Relaxed structures from a DFT study of SiH2(NEt2)2 adsorbed on bare Co(0001)

They can include metastable forms and reference structures, such as a clean host or a free molecule. Learned potentials proposed many of the starting structures, and made any amorphous part.

The free adsorbate (C8H22N2Si), relaxed in vdW-DF2:
33
C8H22N2Si
Si 0.761 1.044 -0.43
H 1.262 1.198 -1.819
H 1.198 2.18 0.423
C -2.364 -1.003 -0.173
C -1.8 0.128 -1.06
N -0.97 1.106 -0.322
C -1.711 2.149 0.417
C -2.225 3.304 -0.47
H -1.553 -1.586 0.266
H -2.975 -0.601 0.64
H -2.993 -1.675 -0.763
H -1.192 -0.316 -1.855
H -2.625 0.646 -1.563
H -2.557 1.69 0.944
H -1.053 2.559 1.187
H -2.88 2.937 -1.263
H -1.387 3.827 -0.937
H -2.792 4.023 0.128
C 1.456 -2.578 -1.336
C 2.234 -1.358 -0.798
N 1.429 -0.477 0.075
C 1.228 -0.953 1.461
C 2.44 -0.709 2.385
H 0.615 -2.255 -1.954
H 1.062 -3.194 -0.524
H 2.109 -3.209 -1.946
H 3.123 -1.703 -0.257
H 2.598 -0.768 -1.641
H 0.351 -0.445 1.875
H 0.981 -2.022 1.456
H 3.333 -1.215 2.011
H 2.66 0.359 2.453
H 2.237 -1.085 3.391

A slab (C8Co112H22N2Si, net moment 185 μB), relaxed in rev-vdW-DF2 with the first 56 atoms held:
145
Lattice="13.0856 0 0 -6.5428 11.3324 0 0 0 30.117" pbc="T T F"
Co 3.738 0.539 5.019
Co 10.282 0.539 5.019
Co -0.468 1.349 5.019
Co 6.076 1.349 5.019
Co 1.869 2.158 5.019
Co 8.413 2.158 5.019
Co 4.206 2.969 5.019
Co 10.749 2.969 5.019
Co 0 3.778 5.019
Co 6.542 3.778 5.019
Co 2.337 4.587 5.019
Co 8.879 4.587 5.019
Co -1.869 5.396 5.019
Co 4.673 5.396 5.019
Co 0.468 6.206 5.019
Co 7.01 6.206 5.019
Co -3.739 7.015 5.019
Co 2.804 7.015 5.019
Co -1.402 7.824 5.019
Co 5.141 7.824 5.019
Co 0.935 8.634 5.019
Co 7.477 8.634 5.019
Co -3.272 9.444 5.019
Co 3.272 9.444 5.019
Co -0.935 10.253 5.019
Co 5.608 10.253 5.019
Co -5.141 11.063 5.019
Co 1.402 11.063 5.019
Co 5.141 0.27 7.028
Co 11.683 0.27 7.028
Co 0.935 1.079 7.028
Co 7.477 1.079 7.028
Co 3.272 1.888 7.028
Co 9.814 1.888 7.028
Co -0.935 2.698 7.028
Co 5.608 2.698 7.028
Co 1.402 3.508 7.028
Co 7.945 3.508 7.028
Co 3.738 4.317 7.028
Co 10.282 4.317 7.028
Co -0.468 5.127 7.028
Co 6.076 5.127 7.028
Co 1.869 5.936 7.028
Co 8.413 5.936 7.028
Co -2.337 6.745 7.028
Co 4.206 6.745 7.028
Co 0 7.555 7.028
Co 6.542 7.555 7.028
Co -4.206 8.364 7.028
Co 2.337 8.364 7.028
Co -1.869 9.174 7.028
Co 4.673 9.174 7.028
Co 0.468 9.984 7.028
Co 7.01 9.984 7.028
Co -3.739 10.793 7.028
Co 2.804 10.793 7.028
Co 3.745 0.541 9.073
Co 10.279 0.548 9.121
Co -0.46 1.353 9.053
Co 6.079 1.352 9.065
Co 1.878 2.16 9.072
Co 8.437 2.157 9.093
Co 10.744 2.95 9.098
Co 4.208 2.97 9.072
Co 0.003 3.78 9.072
Co 6.548 3.777 9.068
Co 2.34 4.587 9.074
Co 8.885 4.588 9.071
Co -1.863 5.395 9.069
Co 4.677 5.399 9.074
Co 0.473 6.205 9.074
Co 7.014 6.207 9.072
Co -3.734 7.017 9.074
Co 2.809 7.016 9.073
Co -1.398 7.824 9.074
Co 5.145 7.827 9.075
Co 0.938 8.633 9.071
Co 7.483 8.637 9.072
Co -3.265 9.444 9.073
Co 3.278 9.448 9.069
Co -0.929 10.253 9.075
Co 5.607 10.256 9.062
Co -5.133 11.063 9.068
Co 1.411 11.062 9.064
Co 5.133 0.27 11.018
Co 0.97 1.082 11.019
Co 7.447 1.078 10.984
Co 3.279 1.891 11.018
Co -0.906 2.712 11.015
Co 5.604 2.705 11.006
Co 1.418 3.516 11.017
Co 7.935 3.53 11.005
Co 3.745 4.32 11.02
Co 10.292 4.336 11.002
Co -0.464 5.129 11.015
Co 6.072 5.135 11.014
Co 1.872 5.93 11.021
Co 8.416 5.945 11.014
Co -2.333 6.749 11.021
Co 4.21 6.745 11.018
Co -0.001 7.551 11.018
Co 6.549 7.551 11.014
Co 2.331 8.334 11.008
Co -4.199 8.363 11.02
Co -1.873 9.17 11.022
Co 4.683 9.173 11.004
Co 0.447 9.972 11.014
Co 7.023 9.976 11.007
Co -3.734 10.793 11.013
Co 11.729 0.273 11.052
Co 2.752 10.737 11.064
Co 9.789 1.926 11.18
H -0.454 1.224 12.032
H 2.398 10.63 12.617
Si 10.493 0.018 12.879
H 7.89 3.628 13.211
H 6.369 9.856 13.293
H 7.788 1.052 13.405
N 9.81 1.639 13.38
H -1.331 2.409 13.607
H 10.475 3.587 13.873
C 8.462 1.677 14.017
C 10.768 2.543 14.081
H 2.636 8.397 14.059
C 7.869 3.067 14.169
N 4.559 10.423 14.206
C 5.944 9.957 14.313
H 6.814 2.988 14.471
H 0.375 0.535 14.661
H 5.949 8.935 14.731
H 8.398 3.682 14.912
H 4.057 7.79 14.934
H 8.509 1.201 15.015
C 3.199 8.475 15.002
C -6.239 10.874 15.132
C 3.649 9.917 15.243
H -5.224 10.453 15.188
H 2.761 10.569 15.287
C 10.897 2.316 15.586
H 11.151 1.272 15.81
H 2.551 8.129 15.822
H -1.381 2.954 15.974
H 9.979 2.577 16.132
H 4.139 10.006 16.231
H 6.472 11.003 16.159

A slab (C8Co112H22N2Si, net moment 187.5 μB), relaxed in vdW-DF2 with the first 56 atoms held:
145
Lattice="13.4975 0 0 -6.7487 11.6892 0 0 0 31.065" pbc="T T F"
Co 3.856 0.556 5.177
Co 10.606 0.556 5.177
Co -0.483 1.392 5.177
Co 6.267 1.392 5.177
Co 1.928 2.226 5.177
Co 8.678 2.226 5.177
Co 4.339 3.062 5.177
Co 11.087 3.062 5.177
Co 0 3.897 5.177
Co 6.748 3.897 5.177
Co 2.411 4.731 5.177
Co 9.159 4.731 5.177
Co -1.928 5.566 5.177
Co 4.82 5.566 5.177
Co 0.482 6.402 5.177
Co 7.231 6.402 5.177
Co -3.856 7.236 5.177
Co 2.892 7.236 5.177
Co -1.447 8.071 5.177
Co 5.303 8.071 5.177
Co 0.964 8.906 5.177
Co 7.712 8.906 5.177
Co -3.375 9.741 5.177
Co 3.375 9.741 5.177
Co -0.964 10.576 5.177
Co 5.784 10.576 5.177
Co -5.303 11.411 5.177
Co 1.447 11.411 5.177
Co 5.303 0.279 7.249
Co 12.051 0.279 7.249
Co 0.964 1.113 7.249
Co 7.712 1.113 7.249
Co 3.375 1.948 7.249
Co 10.123 1.948 7.249
Co -0.964 2.783 7.249
Co 5.784 2.783 7.249
Co 1.447 3.618 7.249
Co 8.195 3.618 7.249
Co 3.856 4.453 7.249
Co 10.606 4.453 7.249
Co -0.483 5.288 7.249
Co 6.267 5.288 7.249
Co 1.928 6.123 7.249
Co 8.677 6.123 7.249
Co -2.411 6.957 7.249
Co 4.339 6.957 7.249
Co 0 7.793 7.249
Co 6.748 7.793 7.249
Co -4.339 8.628 7.249
Co 2.411 8.628 7.249
Co -1.928 9.462 7.249
Co 4.82 9.462 7.249
Co 0.483 10.298 7.249
Co 7.231 10.298 7.249
Co -3.856 11.133 7.249
Co 2.892 11.133 7.249
Co -0.478 1.389 9.346
Co 6.273 1.394 9.348
Co 3.865 0.559 9.361
Co 10.608 0.562 9.449
Co 1.938 2.227 9.359
Co 8.71 2.224 9.382
Co 11.085 3.041 9.391
Co 4.343 3.063 9.361
Co 0.005 3.899 9.357
Co 6.755 3.896 9.353
Co 2.417 4.731 9.361
Co 9.168 4.734 9.355
Co -1.918 5.566 9.354
Co 4.828 5.569 9.362
Co 0.491 6.401 9.362
Co 7.238 6.402 9.36
Co -3.849 7.239 9.362
Co 2.902 7.237 9.357
Co -1.439 8.071 9.362
Co 5.31 8.074 9.357
Co 0.969 8.903 9.357
Co 7.721 8.909 9.354
Co -3.365 9.742 9.36
Co 3.381 9.754 9.366
Co -0.956 10.578 9.359
Co 5.784 10.59 9.358
Co -5.291 11.414 9.355
Co 1.469 11.407 9.365
Co 7.678 1.115 11.318
Co 8.185 3.644 11.34
Co 10.619 4.477 11.341
Co 2.404 8.591 11.343
Co 4.842 9.454 11.334
Co 0.457 10.282 11.348
Co 7.251 10.285 11.339
Co 5.297 0.278 11.36
Co 1.007 1.112 11.366
Co 3.383 1.95 11.36
Co -0.928 2.806 11.355
Co 5.784 2.79 11.351
Co 1.472 3.632 11.356
Co 3.868 4.455 11.363
Co -0.477 5.291 11.357
Co 6.266 5.295 11.359
Co 1.934 6.117 11.364
Co 8.684 6.132 11.358
Co -2.403 6.962 11.364
Co 4.346 6.956 11.36
Co 0.001 7.789 11.362
Co 6.759 7.787 11.354
Co -4.328 8.626 11.362
Co -1.931 9.459 11.364
Co -3.848 11.134 11.355
Co 12.09 0.278 11.465
Co 10.09 2.004 11.538
Co 2.845 11.075 11.453
H -0.438 1.324 12.357
H 2.648 11.021 13.126
Si 10.852 0.019 13.374
H 8.163 3.588 13.796
H 6.604 10.265 13.78
N 10.183 1.64 13.922
H 8.162 1.034 14.006
H -1.365 2.426 14.119
H 10.864 3.594 14.405
C 8.831 1.663 14.596
C 11.165 2.562 14.605
H 2.828 8.689 14.601
N 4.758 10.75 14.678
C 8.208 3.058 14.753
C 6.173 10.318 14.785
H 7.183 2.952 15.118
H 0.365 0.549 15.215
H 6.202 9.295 15.176
H 4.275 8.096 15.423
H 8.755 3.688 15.457
C 3.419 8.768 15.517
H 8.907 1.201 15.589
H -5.427 10.832 15.705
C -6.442 11.237 15.65
C 3.869 10.225 15.751
H 2.984 10.863 15.824
C 11.333 2.355 16.125
H 11.592 1.323 16.36
H 2.806 8.421 16.353
H -1.353 2.997 16.478
H 10.434 2.623 16.682
H 4.386 10.308 16.715
H 6.67 11.325 16.669
